Relaxed crystal structures

Mg3ZnO4 (P63/mmc), relaxed in HSE06:
{"group": "P6_3/mmc", "cell": {"a": 6.96, "c": 4.23}, "sites": [["Mg", "6h", 0.8324, 0.6648, 0.25], ["Zn", "2c", "1/3", "2/3", 0.25], ["O", "2d", "1/3", "2/3", 0.75], ["O", "6h", 0.1653, 0.3306, 0.25]]}

Mg2BeO3 (C2/c), relaxed in HSE06:
{"group": "C2/c", "cell": {"a": 5.481, "b": 9.489, "c": 9.088, "beta": 90.72}, "sites": [["Mg", "8f", 0.1631, 0.327, 0.1253], ["Mg", "8f", 0.675, 0.4993, 0.1259], ["Be", "8f", 0.6658, 0.1673, 0.1237], ["O", "8f", 0.3831, 0.1624, 0.0981], ["O", "8f", 0.8025, 0.3103, 0.1504], ["O", "8f", 0.3169, 0.5229, 0.1261]]}

Mg3ZnO4 (C2/m), relaxed in HSE06:
{"group": "C2/m", "cell": {"a": 8.48, "b": 6.949, "c": 7.366, "beta": 125.2}, "sites": [["Mg", "4i", 0.0431, 0, 0.3356], ["Mg", "8j", 0.2091, 0.2512, 0.168], ["Zn", "4i", 0.4583, 0, 0.6672], ["O", "4i", 0.2035, 0, 0.6677], ["O", "4i", 0.2862, 0, 0.3325], ["O", "8j", 0.0422, 0.7505, 0.8347]]}

Mg6CdO7 (R-3m), relaxed in r2SCAN:
{"group": "R-3m", "cell": {"a": 3.017, "c": 52.356}, "sites": [["Cd", "3a", 0, 0, 0], ["Mg", "6c", 0, 0, 0.1436], ["Mg", "6c", 0, 0, 0.2821], ["Mg", "6c", 0, 0, 0.4308], ["O", "6c", 0, 0, 0.0744], ["O", "6c", 0, 0, 0.2128], ["O", "6c", 0, 0, 0.3624], ["O", "3b", 0, 0, 0.5]]}

Mg5Zn2O7 (R-3m), relaxed in HSE06:
{"group": "R-3m", "cell": {"a": 2.987, "c": 51.201}, "sites": [["O", "3a", 0, 0, 0], ["O", "6c", 0, 0, 0.143], ["O", "6c", 0, 0, 0.2845], ["O", "6c", 0, 0, 0.429], ["Mg", "6c", 0, 0, 0.072], ["Mg", "6c", 0, 0, 0.214], ["Zn", "6c", 0, 0, 0.3576], ["Mg", "3b", 0, 0, 0.5]]}

Mg4CdO5 (R-3m), relaxed in HSE06:
{"group": "R-3m", "cell": {"a": 3.035, "c": 37.69}, "sites": [["Cd", "3a", 0, 0, 0], ["Mg", "6c", 0, 0, 0.1986], ["Mg", "6c", 0, 0, 0.4041], ["O", "6c", 0, 0, 0.1028], ["O", "6c", 0, 0, 0.2934], ["O", "3b", 0, 0, 0.5]]}

Mg5Zn2O7 (Pmmn), relaxed in r2SCAN:
{"group": "Pmmn", "origin": 2, "cell": {"a": 2.987, "b": 4.221, "c": 20.92}, "sites": [["Zn", "2a", 0.25, 0.25, 0.0366], ["Zn", "2a", 0.25, 0.25, 0.891], ["Mg", "2a", 0.25, 0.25, 0.1803], ["Mg", "2a", 0.25, 0.25, 0.3225], ["Mg", "2a", 0.25, 0.25, 0.4645], ["Mg", "2a", 0.25, 0.25, 0.6064], ["Mg", "2a", 0.25, 0.25, 0.7482], ["O", "2b", 0.25, 0.75, 0.0362], ["O", "2b", 0.25, 0.75, 0.89], ["O", "2b", 0.25, 0.75, 0.1819], ["O", "2b", 0.25, 0.75, 0.3227], ["O", "2b", 0.25, 0.75, 0.4646], ["O", "2b", 0.25, 0.75, 0.6065], ["O", "2b", 0.25, 0.75, 0.7485]]}

Mg7Zn3O10 (Pmmm), relaxed in r2SCAN:
{"group": "Pmmm", "cell": {"a": 2.989, "b": 4.221, "c": 14.944}, "sites": [["Zn", "1a", 0, 0, 0], ["Zn", "2t", 0.5, 0.5, 0.1017], ["Mg", "2q", 0, 0, 0.2014], ["Mg", "2t", 0.5, 0.5, 0.3016], ["Mg", "2q", 0, 0, 0.4006], ["Mg", "1h", 0.5, 0.5, 0.5], ["O", "1e", 0, 0.5, 0], ["O", "2s", 0.5, 0, 0.1028], ["O", "2r", 0, 0.5, 0.2037], ["O", "2s", 0.5, 0, 0.3011], ["O", "2r", 0, 0.5, 0.4008], ["O", "1d", 0.5, 0, 0.5]]}

Mg7Zn3O10 (Pmmn), relaxed in HSE06:
{"group": "Pmmn", "origin": 2, "cell": {"a": 2.99, "b": 4.221, "c": 29.868}, "sites": [["Zn", "2a", 0.25, 0.25, 0.0254], ["Zn", "2a", 0.25, 0.25, 0.2262], ["Zn", "2a", 0.25, 0.25, 0.8245], ["Mg", "2a", 0.25, 0.25, 0.1257], ["Mg", "2a", 0.25, 0.25, 0.3263], ["Mg", "2a", 0.25, 0.25, 0.4255], ["Mg", "2a", 0.25, 0.25, 0.5249], ["Mg", "2a", 0.25, 0.25, 0.6242], ["Mg", "2a", 0.25, 0.25, 0.7238], ["Mg", "2a", 0.25, 0.25, 0.9248], ["O", "2b", 0.25, 0.75, 0.026], ["O", "2b", 0.25, 0.75, 0.227], ["O", "2b", 0.25, 0.75, 0.8251], ["O", "2b", 0.25, 0.75, 0.1244], ["O", "2b", 0.25, 0.75, 0.326], ["O", "2b", 0.25, 0.75, 0.4255], ["O", "2b", 0.25, 0.75, 0.5248], ["O", "2b", 0.25, 0.75, 0.6241], ["O", "2b", 0.25, 0.75, 0.7228], ["O", "2b", 0.25, 0.75, 0.9235]]}

Mg7Zn3O10 (Cmmm), relaxed in HSE06:
{"group": "Cmmm", "cell": {"a": 4.226, "b": 21.134, "c": 4.224}, "sites": [["Zn", "2a", 0, 0, 0], ["Zn", "4i", 0, 0.2004, 0], ["Mg", "4i", 0, 0.4005, 0], ["Mg", "2c", 0.5, 0, 0.5], ["Mg", "4j", 0, 0.1, 0.5], ["Mg", "4j", 0, 0.3, 0.5], ["O", "2b", 0.5, 0, 0], ["O", "2d", 0, 0, 0.5], ["O", "4i", 0, 0.1, 0], ["O", "4i", 0, 0.3014, 0], ["O", "4j", 0, 0.2004, 0.5], ["O", "4j", 0, 0.4001, 0.5]]}

Mg7Zn3O10 (P-6m2), relaxed in HSE06:
{"group": "P-6m2", "cell": {"a": 3.48, "c": 21.184}, "sites": [["Zn", "1a", 0, 0, 0], ["Mg", "2h", "1/3", "2/3", 0.0998], ["Mg", "2g", 0, 0, 0.2006], ["Zn", "2h", "1/3", "2/3", 0.3003], ["Mg", "2g", 0, 0, 0.4003], ["Mg", "1d", "1/3", "2/3", 0.5], ["O", "1c", "1/3", "2/3", 0], ["O", "2g", 0, 0, 0.1012], ["O", "2h", "1/3", "2/3", 0.1991], ["O", "2g", 0, 0, 0.3004], ["O", "2h", "1/3", "2/3", 0.4015], ["O", "1b", 0, 0, 0.5]]}
